Relaxed structures: P21212 Pd7Se4(100) on P-3m1 Sb2Te(0001)

3 cells of Pd7Se4(100) on 10 of Sb2Te(0001), with [01-1] along [5-4-10]; the film is strained by +1.6% and −3.3% in the plane and +1.8% along its normal. The learned potential PET-MAD placed the film on the substrate, for up to three pairs of terminations. DFT then relaxed up to 6 Å on each side of the interface, with the rest of the substrate held and the rest of the film rigid, and the same atoms of each slab alone.

The strained slab of P21212 Pd7Se4(100) alone (84 Pd and 48 Se atoms), relaxed in r2SCAN+rVV10:
132
Lattice="-2.1579 11.2126 0 -12.9472 -7.4751 0 0 0 26.88" pbc="T T F"
Se -3.551 1.735 6.872
Se -8.585 2.975 6.874
Se -13.628 4.219 6.876
Pd -4.977 -2.084 7.032
Pd -9.998 -0.846 7.04
Pd -2.092 7.876 7.04
Pd -5.614 0.572 7.287
Pd -10.647 1.811 7.29
Pd -2.743 10.531 7.291
Pd -8.698 -3.173 7.76
Pd -13.736 -1.923 7.762
Se -7.765 -0.517 7.818
Se -12.804 0.73 7.819
Pd -5.828 6.803 7.757
Se -4.897 9.443 7.811
Pd -11.02 -4.987 8.24
Se -13.449 -4.338 8.176
Pd -3.107 3.739 8.241
Se -5.538 4.388 8.176
Pd -8.143 4.98 8.241
Se -10.574 5.625 8.174
Pd -2.04 1.078 8.647
Pd -7.072 2.324 8.648
Pd -12.111 3.566 8.646
Pd -6.575 -2.129 9.142
Pd -11.611 -0.882 9.142
Pd -3.702 7.839 9.143
Pd -4.23 -0.451 9.351
Pd -9.262 0.796 9.357
Pd -14.301 2.043 9.358
Se -10.301 -2.827 9.521
Se -2.39 5.896 9.524
Se -7.427 7.137 9.527
Pd -12.388 -3.815 10.398
Se -0.59 0.079 10.371
Se -5.62 1.324 10.371
Se -10.657 2.569 10.371
Pd -4.478 4.906 10.399
Pd -9.515 6.149 10.398
Pd -11.376 -6.393 10.738
Pd -3.461 2.33 10.739
Pd -8.498 3.574 10.739
Pd -8.452 -2.662 11.113
Pd -13.488 -1.415 11.114
Pd -5.575 7.305 11.115
Se -3.623 -1.418 11.612
Pd -6.145 -0.831 11.638
Se -8.656 -0.172 11.614
Pd -11.179 0.415 11.638
Se -13.692 1.074 11.614
Pd -3.268 9.137 11.639
Se -1.419 3.195 11.68
Se -6.455 4.439 11.681
Se -11.492 5.684 11.681
Pd -2.089 0.55 12.291
Pd -7.124 1.795 12.291
Pd -12.159 3.041 12.291
Pd -10.563 -3.699 12.542
Pd -2.651 5.022 12.542
Pd -7.686 6.268 12.542
Se -6.841 -3.008 12.922
Se -11.877 -1.762 12.922
Se -3.964 6.959 12.922
Pd -12.73 -5.461 12.991
Pd -4.818 3.26 12.991
Pd -9.853 4.506 12.991
Pd -4.757 -2.093 13.853
Pd -9.792 -0.847 13.853
Pd -1.88 7.874 13.853
Se -3.533 1.469 14.008
Se -8.568 2.714 14.008
Se -13.603 3.96 14.008
Pd -5.697 0.453 14.308
Pd -10.732 1.699 14.308
Pd -2.82 10.42 14.308
Pd -8.598 -3.192 14.618
Pd -13.633 -1.946 14.618
Pd -5.72 6.775 14.618
Se -7.75 -0.504 15.123
Se -12.785 0.742 15.123
Se -4.873 9.463 15.123
Pd -10.86 -4.965 15.158
Se -13.384 -4.382 15.209
Pd -2.947 3.756 15.158
Se -5.472 4.339 15.209
Pd -7.982 5.001 15.158
Se -10.507 5.585 15.209
Pd -1.932 1.07 15.798
Pd -6.967 2.316 15.798
Pd -12.002 3.562 15.798
Pd -6.412 -2.22 16.099
Pd -11.447 -0.975 16.099
Pd -3.535 7.746 16.099
Se -10.172 -2.93 16.544
Pd -4.19 -0.45 16.495
Pd -9.225 0.796 16.495
Pd -14.26 2.042 16.495
Se -2.26 5.791 16.544
Se -7.295 7.037 16.544
Pd -12.392 -3.752 17.435
Pd -4.479 4.969 17.435
Pd -9.514 6.215 17.435
Se -0.435 0.144 17.456
Se -5.47 1.39 17.456
Se -10.505 2.636 17.456
Pd -11.247 -6.267 17.656
Pd -3.335 2.454 17.656
Pd -8.37 3.7 17.656
Pd -8.325 -2.576 18.191
Pd -13.36 -1.331 18.191
Pd -5.448 7.39 18.191
Pd -6.029 -0.821 18.631
Pd -11.064 0.424 18.631
Pd -3.152 9.145 18.631
Se -3.545 -1.312 18.748
Se -8.58 -0.066 18.748
Se -13.615 1.18 18.748
Se -1.383 3.153 18.978
Se -6.419 4.399 18.978
Se -11.454 5.645 18.978
Pd -2.066 0.64 19.181
Pd -7.101 1.886 19.181
Pd -12.136 3.132 19.181
Pd -10.544 -3.521 19.434
Pd -2.632 5.2 19.434
Pd -7.667 6.446 19.434
Pd -12.42 -5.453 19.866
Pd -4.507 3.268 19.866
Pd -9.542 4.514 19.866
Se -6.705 -2.772 19.96
Se -11.74 -1.526 19.96
Se -3.828 7.194 19.96
